Relaxed structures from a DFT study of Bi on Te's site in free-standing monolayer 2H-MoTe2

They can include metastable forms and reference structures, such as a clean host or a free molecule. Learned potentials proposed many of the starting structures, and made any amorphous part.

A slab (BiMo36Te71, charge +2, net moment 1 μB), relaxed in r2SCAN+rVV10:
108
Lattice="21.2375 0 0 -10.6187 18.3922 0 0 0 20" pbc="T T F"
Te 0.001 2.044 8.004
Te 7.082 2.048 8.113
Te 10.618 2.045 8.13
Te 14.155 2.046 8.117
Te 3.53 2.056 8.094
Te 17.706 2.058 8.095
Te -1.776 5.094 8.096
Te 1.776 5.1 8.093
Te 5.318 5.112 8.118
Te 8.852 5.109 8.117
Te 12.387 5.113 8.122
Te 15.925 5.112 8.118
Te -3.544 8.175 8.12
Te 0.001 8.17 8.121
Te 3.542 8.177 8.107
Te 7.082 8.177 8.115
Te 10.622 8.174 8.126
Te 14.155 8.174 8.122
Te -5.31 11.239 8.131
Te -1.774 11.238 8.116
Te 1.767 11.24 8.115
Te 5.312 11.238 8.122
Te 8.85 11.236 8.116
Te 12.389 11.238 8.118
Te -7.082 14.301 8.116
Te -3.542 14.306 8.117
Te -0.001 14.306 8.128
Te 3.538 14.306 8.114
Te 7.078 14.302 8.107
Te 10.621 14.298 8.117
Te -8.866 17.375 8.094
Te -5.314 17.374 8.129
Te -1.772 17.37 8.118
Te 1.769 17.374 8.115
Te 5.314 17.373 8.117
Te 8.861 17.369 8.092
Mo 3.501 0.022 9.897
Mo 7.085 0.013 9.916
Mo 14.159 0.001 9.914
Mo 17.729 0.02 9.893
Mo -0.009 0.09 9.867
Mo -1.687 3.014 9.867
Mo 1.691 3.027 9.868
Mo 5.296 3.059 9.906
Mo 8.84 3.072 9.921
Mo 12.395 3.074 9.921
Mo 15.939 3.063 9.908
Mo -3.53 6.121 9.909
Mo -0.001 6.093 9.895
Mo 3.533 6.13 9.903
Mo 7.089 6.137 9.916
Mo 10.614 6.127 9.922
Mo 14.158 6.131 9.921
Mo -1.771 9.195 9.916
Mo 1.78 9.194 9.911
Mo 5.307 9.185 9.915
Mo 8.848 9.196 9.918
Mo 12.392 9.201 9.923
Mo 15.922 9.187 9.923
Mo -3.532 12.268 9.921
Mo -0.006 12.252 9.918
Mo 3.537 12.263 9.914
Mo 7.088 12.268 9.914
Mo 10.618 12.253 9.916
Mo 14.148 12.263 9.922
Mo -8.852 15.343 9.907
Mo -5.316 15.318 9.917
Mo -1.779 15.33 9.92
Mo 1.777 15.336 9.917
Mo 5.314 15.323 9.91
Mo 8.848 15.333 9.902
Mo -0.003 18.385 9.919
Te 7.067 2.049 11.717
Te 10.618 2.044 11.712
Te 14.169 2.044 11.713
Te 17.741 2.045 11.69
Te 3.495 2.05 11.692
Te -1.749 5.068 11.691
Te 1.755 5.077 11.688
Te 5.308 5.11 11.701
Te 8.846 5.11 11.723
Te 12.388 5.111 11.722
Te 15.933 5.106 11.711
Te -3.535 8.164 11.714
Te 0.004 8.153 11.695
Te 3.537 8.166 11.714
Te 7.078 8.176 11.718
Te 10.619 8.175 11.717
Te 14.156 8.172 11.724
Te -5.309 11.241 11.714
Te -1.77 11.234 11.721
Te 1.77 11.236 11.713
Te 5.312 11.239 11.706
Te 8.848 11.24 11.717
Te 12.385 11.242 11.723
Te -7.09 14.314 11.716
Te -3.544 14.309 11.722
Te 0.002 14.305 11.708
Te 3.544 14.307 11.713
Te 7.084 14.313 11.711
Te 10.617 14.308 11.703
Te -8.879 17.409 11.691
Te -5.329 17.383 11.693
Te -1.776 17.372 11.72
Te 1.774 17.374 11.718
Te 5.33 17.379 11.694
Te 8.869 17.4 11.687
Bi 0.003 2.043 11.996

A slab (BiMo36Te71, charge +1), relaxed in r2SCAN+rVV10:
108
Lattice="21.2375 0 0 -10.6187 18.3922 0 0 0 20" pbc="T T F"
Te 0.001 2.047 8.021
Te 7.08 2.049 8.118
Te 10.616 2.046 8.119
Te 14.144 2.048 8.102
Te 3.544 2.065 8.095
Te 17.683 2.051 8.052
Te -1.755 5.064 8.14
Te 1.789 5.099 8.102
Te 5.325 5.118 8.107
Te 8.854 5.113 8.113
Te 12.385 5.114 8.112
Te 15.927 5.104 8.123
Te -3.537 8.161 8.121
Te 0.003 8.164 8.117
Te 3.543 8.171 8.118
Te 7.085 8.177 8.114
Te 10.624 8.178 8.122
Te 14.161 8.173 8.126
Te -5.314 11.237 8.13
Te -1.775 11.228 8.123
Te 1.766 11.235 8.113
Te 5.309 11.237 8.119
Te 8.851 11.235 8.111
Te 12.389 11.244 8.125
Te -7.088 14.314 8.118
Te -3.551 14.305 8.123
Te -0.007 14.3 8.12
Te 3.532 14.299 8.103
Te 7.075 14.292 8.101
Te 10.614 14.308 8.12
Te -8.879 17.409 8.139
Te -5.313 17.377 8.114
Te -1.774 17.369 8.111
Te 1.76 17.367 8.103
Te 5.311 17.373 8.127
Te 8.847 17.357 8.054
Mo 7.079 0.001 9.909
Mo 14.138 0.014 9.9
Mo 17.769 0.045 9.878
Mo 3.554 0.054 9.902
Mo 21.103 0.104 9.86
Mo 19.483 2.899 9.863
Mo 1.724 3.03 9.894
Mo 15.946 3.031 9.899
Mo 5.303 3.082 9.906
Mo 8.848 3.075 9.911
Mo 12.394 3.074 9.91
Mo 0.048 6.113 9.905
Mo 3.554 6.117 9.907
Mo 7.09 6.136 9.912
Mo 10.62 6.131 9.915
Mo 14.151 6.121 9.916
Mo 17.698 6.114 9.913
Mo -5.303 9.186 9.923
Mo -1.768 9.178 9.918
Mo 1.77 9.193 9.911
Mo 5.315 9.191 9.912
Mo 8.849 9.199 9.914
Mo 12.392 9.199 9.92
Mo -7.085 12.274 9.922
Mo -3.541 12.26 9.918
Mo -0.001 12.252 9.913
Mo 3.533 12.262 9.908
Mo 7.089 12.263 9.909
Mo 10.607 12.262 9.914
Mo -5.324 15.338 9.916
Mo -1.777 15.331 9.912
Mo 1.775 15.33 9.905
Mo 5.31 15.305 9.9
Mo 12.376 15.337 9.91
Mo 8.83 15.362 9.898
Mo -0.003 18.386 9.908
Te -1.732 5.026 11.65
Te -8.898 17.449 11.644
Te 7.074 2.049 11.701
Te 10.618 2.043 11.701
Te 14.156 2.041 11.704
Te 17.711 2.019 11.718
Te 3.526 2.066 11.707
Te 1.784 5.079 11.704
Te 5.322 5.115 11.708
Te 8.852 5.111 11.713
Te 12.384 5.108 11.715
Te 15.928 5.09 11.701
Te -3.53 8.152 11.718
Te 0.008 8.157 11.707
Te 3.541 8.166 11.703
Te 7.082 8.176 11.712
Te 10.619 8.176 11.711
Te 14.16 8.168 11.714
Te -5.312 11.239 11.713
Te -1.77 11.23 11.71
Te 1.77 11.235 11.709
Te 5.309 11.24 11.701
Te 8.846 11.239 11.714
Te 12.384 11.246 11.713
Te -7.094 14.326 11.717
Te -3.548 14.31 11.708
Te 0 14.305 11.7
Te 3.537 14.305 11.705
Te 7.076 14.306 11.703
Te 10.604 14.317 11.699
Te -5.319 17.385 11.704
Te -1.773 17.373 11.709
Te 1.767 17.369 11.705
Te 5.327 17.382 11.658
Te 8.835 17.398 11.714
Bi 0.008 2.048 11.979

A slab (BiMo36Te71, charge +1, net moment 2 μB), relaxed in r2SCAN+rVV10:
108
Lattice="21.2375 0 0 -10.6187 18.3922 0 0 0 20" pbc="T T F"
Te 0.001 2.043 8.017
Te 7.083 2.046 8.115
Te 10.62 2.045 8.128
Te 14.156 2.046 8.116
Te 3.534 2.054 8.098
Te 17.705 2.053 8.099
Te -1.775 5.097 8.098
Te 1.776 5.098 8.098
Te 5.315 5.112 8.12
Te 8.852 5.111 8.12
Te 12.387 5.11 8.12
Te 15.924 5.111 8.121
Te -3.543 8.175 8.115
Te 0.001 8.17 8.124
Te 3.544 8.175 8.115
Te 7.082 8.175 8.12
Te 10.619 8.174 8.128
Te 14.156 8.175 8.12
Te -5.311 11.238 8.128
Te -1.77 11.239 8.117
Te 1.771 11.239 8.117
Te 5.312 11.239 8.129
Te 8.85 11.237 8.121
Te 12.388 11.237 8.121
Te -7.08 14.301 8.116
Te -3.54 14.304 8.117
Te 0.001 14.305 8.128
Te 3.542 14.305 8.118
Te 7.08 14.301 8.117
Te 10.619 14.299 8.122
Te -8.861 17.37 8.099
Te -5.313 17.372 8.124
Te -1.769 17.371 8.117
Te 1.771 17.371 8.118
Te 5.314 17.372 8.126
Te 8.861 17.37 8.1
Mo 3.509 0.018 9.898
Mo 7.082 0.007 9.913
Mo 14.157 0.007 9.915
Mo 17.73 0.018 9.899
Mo 0.001 0.082 9.871
Mo -1.697 3.024 9.87
Mo 1.699 3.024 9.87
Mo 5.3 3.061 9.907
Mo 8.842 3.071 9.918
Mo 12.397 3.071 9.919
Mo 15.938 3.06 9.908
Mo -3.53 6.124 9.907
Mo 0.001 6.094 9.897
Mo 3.531 6.124 9.907
Mo 7.085 6.133 9.917
Mo 10.619 6.127 9.92
Mo 14.154 6.133 9.917
Mo -1.777 9.194 9.913
Mo 1.778 9.194 9.913
Mo 5.311 9.186 9.919
Mo 8.846 9.197 9.921
Mo 12.392 9.197 9.92
Mo 15.927 9.186 9.918
Mo -3.534 12.264 9.916
Mo 0 12.252 9.916
Mo 3.536 12.264 9.917
Mo 7.089 12.264 9.92
Mo 10.619 12.255 9.918
Mo 14.15 12.265 9.919
Mo -8.849 15.337 9.908
Mo -5.314 15.321 9.914
Mo -1.777 15.331 9.916
Mo 1.778 15.331 9.917
Mo 5.315 15.321 9.915
Mo 8.85 15.337 9.909
Mo 0 18.387 9.917
Te 3.501 2.047 11.69
Te 7.07 2.045 11.712
Te 10.619 2.044 11.708
Te 14.168 2.045 11.713
Te 17.738 2.047 11.691
Te -1.752 5.073 11.69
Te 1.754 5.073 11.69
Te 5.307 5.107 11.703
Te 8.849 5.109 11.718
Te 12.39 5.109 11.718
Te 15.932 5.107 11.704
Te -3.536 8.165 11.712
Te 0 8.156 11.693
Te 3.537 8.165 11.712
Te 7.08 8.173 11.718
Te 10.619 8.174 11.714
Te 14.159 8.173 11.718
Te -5.309 11.239 11.708
Te -1.769 11.235 11.714
Te 1.77 11.235 11.714
Te 5.31 11.239 11.709
Te 8.85 11.239 11.719
Te 12.388 11.239 11.719
Te -7.084 14.312 11.713
Te -3.542 14.307 11.714
Te 0 14.305 11.705
Te 3.543 14.307 11.715
Te 7.086 14.312 11.714
Te 10.62 14.307 11.705
Te -8.87 17.402 11.691
Te -5.324 17.379 11.693
Te -1.773 17.372 11.714
Te 1.774 17.372 11.714
Te 5.325 17.38 11.694
Te 8.872 17.402 11.692
Bi 0.001 2.043 11.983

A slab (BiMo36Te71, net moment 1 μB), relaxed in r2SCAN+rVV10:
108
Lattice="21.2375 0 0 -10.6187 18.3922 0 0 0 20" pbc="T T F"
Te 0.001 2.045 8.074
Te 7.08 2.044 8.115
Te 10.619 2.042 8.116
Te 14.152 2.04 8.11
Te 17.685 2.036 8.082
Te 3.544 2.053 8.099
Te -1.758 5.088 8.116
Te 1.784 5.112 8.095
Te 5.319 5.112 8.108
Te 8.853 5.108 8.113
Te 12.39 5.108 8.112
Te 15.932 5.102 8.115
Te -3.536 8.168 8.111
Te 0.003 8.172 8.111
Te 3.544 8.178 8.113
Te 7.082 8.177 8.114
Te 10.621 8.176 8.116
Te 14.161 8.173 8.115
Te -5.311 11.24 8.117
Te -1.771 11.237 8.115
Te 1.77 11.241 8.113
Te 5.31 11.241 8.119
Te 8.85 11.241 8.116
Te 12.388 11.244 8.119
Te -7.085 14.311 8.116
Te -3.545 14.307 8.117
Te -0.002 14.304 8.117
Te 3.536 14.302 8.115
Te 7.075 14.299 8.115
Te 10.615 14.309 8.12
Te -8.865 17.389 8.125
Te -5.315 17.375 8.116
Te -1.772 17.369 8.114
Te 1.766 17.367 8.114
Te 5.305 17.365 8.121
Te 8.837 17.359 8.085
Mo 3.546 0.028 9.905
Mo 14.15 0.001 9.909
Mo 17.717 0.007 9.898
Mo 21.168 0.045 9.877
Mo 15.935 3.047 9.902
Mo 19.474 2.989 9.87
Mo 1.752 3.063 9.889
Mo 5.308 3.073 9.903
Mo 8.85 3.067 9.909
Mo 12.391 3.066 9.909
Mo -3.533 6.123 9.903
Mo 0.031 6.124 9.9
Mo 3.548 6.128 9.901
Mo 7.086 6.133 9.907
Mo 10.622 6.13 9.908
Mo 14.159 6.126 9.907
Mo -5.304 9.191 9.909
Mo -1.769 9.189 9.907
Mo 1.77 9.198 9.906
Mo 5.313 9.196 9.91
Mo 8.851 9.197 9.911
Mo 12.392 9.197 9.91
Mo -7.08 12.268 9.912
Mo -3.54 12.261 9.909
Mo 0 12.259 9.909
Mo 3.537 12.261 9.912
Mo 7.083 12.262 9.914
Mo 10.614 12.263 9.913
Mo -5.316 15.331 9.911
Mo -1.773 15.327 9.91
Mo 1.77 15.326 9.911
Mo 5.307 15.317 9.911
Mo 8.839 15.34 9.908
Mo 12.383 15.332 9.91
Mo -3.54 18.39 9.908
Mo -0.002 18.388 9.91
Te 7.075 2.045 11.7
Te 10.619 2.043 11.702
Te 14.16 2.042 11.703
Te 17.714 2.028 11.703
Te 3.525 2.06 11.701
Te -1.743 5.062 11.669
Te 1.777 5.096 11.7
Te 5.314 5.111 11.699
Te 8.852 5.109 11.703
Te 12.391 5.108 11.704
Te 15.935 5.099 11.696
Te -3.533 8.162 11.703
Te 0.003 8.167 11.697
Te 3.539 8.171 11.699
Te 7.082 8.174 11.705
Te 10.622 8.174 11.703
Te 14.163 8.171 11.702
Te -5.309 11.238 11.702
Te -1.771 11.234 11.702
Te 1.768 11.237 11.705
Te 5.309 11.239 11.705
Te 8.85 11.239 11.709
Te 12.389 11.242 11.705
Te -7.086 14.316 11.707
Te -3.544 14.306 11.703
Te -0.002 14.303 11.703
Te 3.537 14.303 11.708
Te 7.079 14.307 11.708
Te 10.613 14.313 11.703
Te -8.881 17.416 11.674
Te -5.316 17.377 11.701
Te -1.773 17.37 11.705
Te 1.767 17.369 11.706
Te 5.314 17.373 11.692
Te 8.842 17.39 11.709
Bi 0.01 2.053 11.926

A slab (BiMo36Te71, charge +1, net moment 2 μB), relaxed in HSE06:
108
Lattice="21.0747 0 0 -10.5374 18.2512 0 0 0 20" pbc="T T F"
Te 0 2.028 8.015
Te 3.506 2.039 8.097
Te 7.027 2.032 8.117
Te 10.537 2.031 8.13
Te 14.048 2.032 8.117
Te 17.569 2.039 8.098
Te -1.763 5.058 8.097
Te 1.763 5.058 8.097
Te 5.274 5.073 8.123
Te 8.783 5.072 8.122
Te 12.291 5.072 8.122
Te 15.801 5.073 8.123
Te -3.517 8.111 8.117
Te 0 8.106 8.127
Te 3.517 8.112 8.117
Te 7.028 8.113 8.122
Te 10.537 8.112 8.13
Te 14.047 8.113 8.122
Te -5.271 11.152 8.13
Te -1.757 11.152 8.119
Te 1.758 11.152 8.119
Te 5.272 11.152 8.131
Te 8.782 11.151 8.123
Te 12.292 11.151 8.123
Te -7.028 14.192 8.117
Te -3.514 14.195 8.119
Te 0 14.195 8.129
Te 3.514 14.195 8.12
Te 7.027 14.192 8.118
Te 10.537 14.19 8.124
Te -8.795 17.238 8.098
Te -5.274 17.24 8.127
Te -1.757 17.239 8.119
Te 1.757 17.239 8.119
Te 5.274 17.24 8.127
Te 8.795 17.238 8.098
Mo 3.476 0.021 9.892
Mo 7.026 0.009 9.907
Mo 14.049 0.009 9.908
Mo 17.598 0.021 9.892
Mo 0 0.083 9.864
Mo -1.685 3.001 9.863
Mo 1.685 3.001 9.863
Mo 5.256 3.036 9.901
Mo 8.773 3.048 9.913
Mo 12.302 3.048 9.913
Mo 15.818 3.036 9.902
Mo 0 6.042 9.891
Mo -3.501 6.075 9.901
Mo 3.501 6.076 9.902
Mo 7.03 6.086 9.912
Mo 10.537 6.08 9.915
Mo 14.045 6.087 9.912
Mo -1.764 9.122 9.907
Mo 1.764 9.122 9.907
Mo 5.27 9.115 9.913
Mo 8.778 9.128 9.916
Mo 12.297 9.127 9.915
Mo 15.805 9.115 9.913
Mo -3.509 12.17 9.911
Mo 0 12.158 9.91
Mo 3.509 12.17 9.911
Mo 7.034 12.172 9.914
Mo 10.537 12.162 9.913
Mo 14.041 12.172 9.913
Mo -8.783 15.223 9.902
Mo -5.276 15.204 9.908
Mo -1.764 15.214 9.91
Mo 1.764 15.214 9.91
Mo 5.276 15.204 9.908
Mo 8.783 15.223 9.903
Mo 0 18.247 9.911
Te 3.475 2.03 11.68
Te 7.015 2.03 11.699
Te 10.537 2.029 11.695
Te 14.06 2.03 11.699
Te 17.6 2.03 11.68
Te -1.739 5.036 11.68
Te 1.739 5.036 11.68
Te 5.266 5.068 11.691
Te 8.781 5.07 11.705
Te 12.294 5.071 11.705
Te 15.809 5.069 11.691
Te -3.509 8.102 11.699
Te 0 8.092 11.678
Te 3.509 8.102 11.699
Te 7.025 8.111 11.706
Te 10.538 8.111 11.701
Te 14.05 8.111 11.705
Te -1.756 11.149 11.7
Te 1.756 11.149 11.7
Te -5.269 11.153 11.695
Te 5.27 11.153 11.696
Te 8.782 11.154 11.706
Te 12.293 11.154 11.706
Te -7.032 14.203 11.7
Te -3.517 14.198 11.7
Te 0 14.195 11.691
Te 3.516 14.198 11.7
Te 7.032 14.203 11.7
Te 10.538 14.198 11.692
Te -5.285 17.247 11.678
Te -1.76 17.24 11.7
Te 1.76 17.24 11.7
Te 5.285 17.247 11.678
Te -8.802 17.269 11.68
Te 8.802 17.269 11.681
Bi 0 2.028 11.985

A slab (BiMo36Te71, charge +1), relaxed in HSE06:
108
Lattice="21.0747 0 0 -10.5374 18.2512 0 0 0 20" pbc="T T F"
Te -0.004 2.026 8.026
Te 17.549 2.035 8.05
Te 7.026 2.035 8.12
Te 10.538 2.031 8.122
Te 14.039 2.034 8.104
Te 3.516 2.05 8.1
Te -1.738 5.021 8.146
Te 1.778 5.06 8.102
Te 5.288 5.081 8.107
Te 8.79 5.076 8.116
Te 12.293 5.076 8.114
Te 15.806 5.063 8.125
Te -3.509 8.097 8.124
Te 0.004 8.102 8.118
Te 3.519 8.109 8.12
Te 7.034 8.117 8.117
Te 10.545 8.117 8.127
Te 14.055 8.111 8.131
Te -1.761 11.143 8.128
Te 1.754 11.149 8.115
Te -5.273 11.151 8.134
Te 5.272 11.152 8.123
Te 8.787 11.151 8.115
Te 12.295 11.159 8.132
Te -7.035 14.206 8.124
Te -3.524 14.196 8.128
Te -0.006 14.192 8.124
Te 3.507 14.189 8.106
Te 7.025 14.184 8.105
Te 10.532 14.2 8.126
Te -5.272 17.245 8.117
Te -1.76 17.237 8.114
Te 1.748 17.235 8.106
Te 5.271 17.239 8.131
Te 8.78 17.224 8.052
Te -8.812 17.278 8.147
Mo 7.025 0.002 9.905
Mo 14.031 0.016 9.895
Mo 17.641 0.047 9.871
Mo 3.529 0.056 9.899
Mo 20.927 0.099 9.858
Mo 19.326 2.864 9.858
Mo 1.707 3.01 9.89
Mo 15.832 3.005 9.895
Mo 5.264 3.064 9.9
Mo 8.783 3.052 9.906
Mo 12.303 3.053 9.905
Mo 0.053 6.066 9.899
Mo 3.53 6.069 9.9
Mo 7.037 6.09 9.906
Mo 10.543 6.084 9.911
Mo 14.045 6.072 9.912
Mo 17.563 6.065 9.908
Mo -5.259 9.115 9.92
Mo -1.753 9.105 9.913
Mo 1.758 9.123 9.905
Mo 5.277 9.122 9.906
Mo 8.785 9.131 9.911
Mo 12.299 9.129 9.918
Mo -7.029 12.182 9.92
Mo -3.515 12.165 9.916
Mo 0.002 12.159 9.908
Mo 3.508 12.17 9.904
Mo 7.039 12.171 9.906
Mo 10.525 12.171 9.913
Mo -5.285 15.223 9.913
Mo -1.762 15.215 9.908
Mo 1.764 15.213 9.901
Mo 5.273 15.186 9.895
Mo 12.278 15.219 9.909
Mo 8.762 15.252 9.896
Mo 0 18.246 9.903
Te -1.716 4.987 11.634
Te 5.287 17.249 11.642
Te -8.829 17.315 11.633
Te 7.021 2.035 11.687
Te 10.539 2.029 11.687
Te 14.05 2.026 11.692
Te 17.575 1.997 11.712
Te 3.503 2.054 11.694
Te 1.774 5.046 11.693
Te 15.808 5.049 11.691
Te 5.284 5.078 11.697
Te 8.787 5.073 11.699
Te 12.292 5.069 11.705
Te -3.501 8.087 11.706
Te 0.01 8.095 11.693
Te 3.517 8.104 11.688
Te 7.03 8.114 11.699
Te 10.54 8.113 11.7
Te 14.054 8.105 11.703
Te -1.754 11.143 11.697
Te 1.758 11.149 11.697
Te -5.27 11.153 11.704
Te 5.27 11.155 11.688
Te 8.78 11.153 11.706
Te 12.29 11.161 11.703
Te -7.039 14.218 11.707
Te -3.52 14.202 11.697
Te 0.002 14.196 11.688
Te 3.512 14.195 11.693
Te 7.024 14.198 11.693
Te 10.521 14.208 11.692
Te -1.758 17.241 11.697
Te 1.756 17.237 11.692
Te -5.275 17.254 11.694
Te 8.76 17.266 11.71
Bi 0.008 2.032 11.974

A slab (BiMo36Te71, charge +1), relaxed in HSE06:
108
Lattice="21.0747 0 0 -10.5374 18.2512 0 0 0 20" pbc="T T F"
Te 0.001 2.033 8.021
Te 3.507 2.036 8.092
Te 7.029 2.03 8.109
Te 10.538 2.03 8.126
Te 14.047 2.03 8.11
Te 17.569 2.037 8.093
Te -1.763 5.062 8.09
Te 1.762 5.062 8.09
Te 5.274 5.07 8.12
Te 8.784 5.071 8.116
Te 12.291 5.071 8.116
Te 15.801 5.07 8.121
Te -3.517 8.113 8.112
Te 0 8.108 8.123
Te 3.517 8.113 8.111
Te 7.028 8.113 8.117
Te 10.537 8.111 8.125
Te 14.047 8.112 8.118
Te -5.272 11.153 8.126
Te -1.758 11.153 8.115
Te 1.758 11.154 8.115
Te 5.272 11.153 8.126
Te 8.783 11.151 8.119
Te 12.292 11.151 8.12
Te -7.031 14.194 8.118
Te -3.515 14.195 8.114
Te 0 14.196 8.125
Te 3.515 14.195 8.114
Te 7.031 14.194 8.118
Te 10.537 14.189 8.119
Te -8.801 17.24 8.103
Te -5.275 17.24 8.124
Te -1.758 17.239 8.115
Te 1.758 17.239 8.115
Te 5.275 17.24 8.124
Te 8.801 17.242 8.103
Mo 3.472 0.013 9.89
Mo 7.026 0.011 9.903
Mo 14.049 0.011 9.903
Mo 17.603 0.014 9.89
Mo 0 0.096 9.876
Mo -1.697 3.003 9.859
Mo 1.699 3.005 9.858
Mo 5.26 3.028 9.897
Mo 8.772 3.047 9.908
Mo 12.303 3.047 9.908
Mo 15.816 3.029 9.898
Mo -0.001 6.045 9.888
Mo -3.501 6.077 9.897
Mo 3.5 6.078 9.896
Mo 7.032 6.086 9.906
Mo 10.537 6.078 9.909
Mo 14.043 6.085 9.907
Mo -1.765 9.124 9.903
Mo 1.765 9.123 9.903
Mo 5.269 9.115 9.908
Mo 8.778 9.127 9.91
Mo 12.296 9.127 9.911
Mo 15.805 9.115 9.908
Mo -3.509 12.17 9.907
Mo 0 12.159 9.906
Mo 3.509 12.171 9.907
Mo 7.035 12.17 9.91
Mo 10.537 12.163 9.91
Mo 14.04 12.17 9.91
Mo -5.273 15.205 9.905
Mo -1.765 15.214 9.906
Mo 1.765 15.214 9.906
Mo 5.273 15.205 9.904
Mo 8.79 15.222 9.903
Mo 12.284 15.222 9.904
Mo 0 18.246 9.906
Te 3.476 2.028 11.676
Te 7.017 2.03 11.697
Te 10.537 2.029 11.689
Te 14.057 2.029 11.698
Te 17.598 2.028 11.677
Te -1.742 5.039 11.677
Te 1.742 5.04 11.677
Te 5.267 5.067 11.683
Te 8.781 5.07 11.7
Te 12.294 5.07 11.701
Te 15.808 5.066 11.684
Te -3.51 8.102 11.695
Te 0 8.095 11.673
Te 3.51 8.103 11.695
Te 7.025 8.11 11.7
Te 10.537 8.11 11.696
Te 14.05 8.11 11.7
Te -1.756 11.15 11.696
Te 1.757 11.15 11.696
Te -5.269 11.152 11.691
Te 5.269 11.152 11.691
Te 8.782 11.152 11.702
Te 12.293 11.152 11.702
Te -7.032 14.203 11.696
Te -3.516 14.197 11.698
Te 0 14.196 11.687
Te 3.516 14.197 11.697
Te 7.032 14.203 11.695
Te 10.537 14.195 11.695
Te -5.284 17.247 11.675
Te -1.76 17.24 11.695
Te 1.76 17.239 11.695
Te 5.285 17.247 11.675
Te -8.801 17.268 11.683
Te 8.801 17.268 11.683
Bi 0 2.033 11.979

A slab (BiMo36Te71, net moment 1 μB), relaxed in HSE06:
108
Lattice="21.0747 0 0 -10.5374 18.2512 0 0 0 20" pbc="T T F"
Te -0.001 2.029 8.077
Te 3.515 2.04 8.11
Te 7.025 2.032 8.122
Te 10.537 2.03 8.121
Te 14.043 2.03 8.109
Te 17.55 2.025 8.079
Te -1.744 5.054 8.127
Te 1.769 5.071 8.108
Te 5.279 5.076 8.115
Te 8.787 5.073 8.122
Te 12.296 5.073 8.121
Te 15.811 5.068 8.125
Te -3.51 8.107 8.126
Te 0.002 8.108 8.123
Te 3.515 8.112 8.121
Te 7.031 8.115 8.12
Te 10.544 8.114 8.126
Te 14.056 8.112 8.131
Te -1.76 11.149 8.128
Te -5.27 11.152 8.133
Te 1.752 11.152 8.116
Te 5.268 11.152 8.117
Te 8.785 11.153 8.116
Te 12.297 11.156 8.129
Te -7.028 14.201 8.123
Te -3.519 14.196 8.127
Te -0.007 14.192 8.12
Te 3.504 14.19 8.107
Te 7.022 14.188 8.105
Te 10.538 14.198 8.118
Te -5.273 17.243 8.122
Te -1.761 17.237 8.118
Te 1.748 17.235 8.109
Te 5.261 17.234 8.11
Te 8.771 17.228 8.075
Te -8.794 17.257 8.126
Mo 3.519 0.03 9.904
Mo 7.025 0.001 9.907
Mo 14.04 0.003 9.894
Mo 17.581 0.007 9.88
Mo 21.001 0.041 9.869
Mo 1.735 3.037 9.894
Mo 8.783 3.045 9.908
Mo 12.297 3.044 9.906
Mo 15.815 3.023 9.896
Mo 19.32 2.963 9.867
Mo 5.269 3.055 9.904
Mo -3.507 6.077 9.908
Mo 0.033 6.078 9.905
Mo 3.523 6.079 9.903
Mo 7.032 6.088 9.908
Mo 10.542 6.084 9.912
Mo 14.051 6.078 9.912
Mo -5.262 9.121 9.919
Mo -1.754 9.118 9.914
Mo 1.757 9.128 9.907
Mo 5.273 9.126 9.905
Mo 8.785 9.13 9.909
Mo 12.298 9.128 9.916
Mo -7.026 12.176 9.917
Mo -3.513 12.168 9.916
Mo 0 12.165 9.908
Mo 3.509 12.168 9.901
Mo 7.029 12.168 9.9
Mo 10.532 12.171 9.907
Mo -5.276 15.216 9.912
Mo -1.76 15.212 9.909
Mo 1.756 15.209 9.899
Mo 5.264 15.199 9.891
Mo 8.77 15.225 9.891
Mo 12.287 15.216 9.904
Mo -0.002 18.249 9.903
Te 3.501 2.045 11.693
Te 7.022 2.032 11.691
Te 10.539 2.026 11.691
Te 14.053 2.022 11.688
Te 17.576 2.004 11.689
Te -1.73 5.021 11.663
Te 1.766 5.057 11.697
Te 5.276 5.075 11.695
Te 8.784 5.071 11.697
Te 12.296 5.066 11.699
Te 15.814 5.054 11.69
Te -3.504 8.098 11.704
Te 0.007 8.105 11.695
Te 3.515 8.109 11.69
Te 7.028 8.116 11.695
Te 10.539 8.114 11.698
Te 14.054 8.107 11.702
Te -5.269 11.155 11.703
Te -1.754 11.15 11.699
Te 1.758 11.154 11.694
Te 5.269 11.157 11.687
Te 8.779 11.158 11.696
Te 12.29 11.16 11.699
Te -7.035 14.211 11.701
Te -3.516 14.201 11.698
Te 0.001 14.197 11.691
Te 3.511 14.196 11.686
Te 7.022 14.2 11.682
Te 10.527 14.207 11.686
Te -5.274 17.248 11.694
Te -1.757 17.24 11.695
Te 1.756 17.236 11.687
Te 5.271 17.237 11.665
Te -8.814 17.281 11.662
Te 8.767 17.254 11.69
Bi 0.006 2.03 11.925
